Relaxed crystal structures

CsAlO2 (Fd-3m), relaxed in HSE06:
{"group": "Fd-3m", "origin": 2, "cell": {"a": 8.126}, "sites": [["Cs", "8a", 0.125, 0.125, 0.125], ["Al", "8b", 0.375, 0.375, 0.375], ["O", "16d", 0.5, 0.5, 0.5]]}

LiAlO2 (I-42d), relaxed in HSE06:
{"group": "I-42d", "cell": {"a": 4.402, "c": 8.318}, "sites": [["Li", "4a", 0, 0, 0], ["Al", "4b", 0, 0, 0.5], ["O", "8d", 0.2938, 0.25, 0.125]]}

NaAlTe2 (I-42d), relaxed in HSE06:
{"group": "I-42d", "cell": {"a": 7.096, "c": 10.813}, "sites": [["Na", "4a", 0, 0, 0], ["Al", "4b", 0, 0, 0.5], ["Te", "8d", 0.3069, 0.25, 0.125]]}
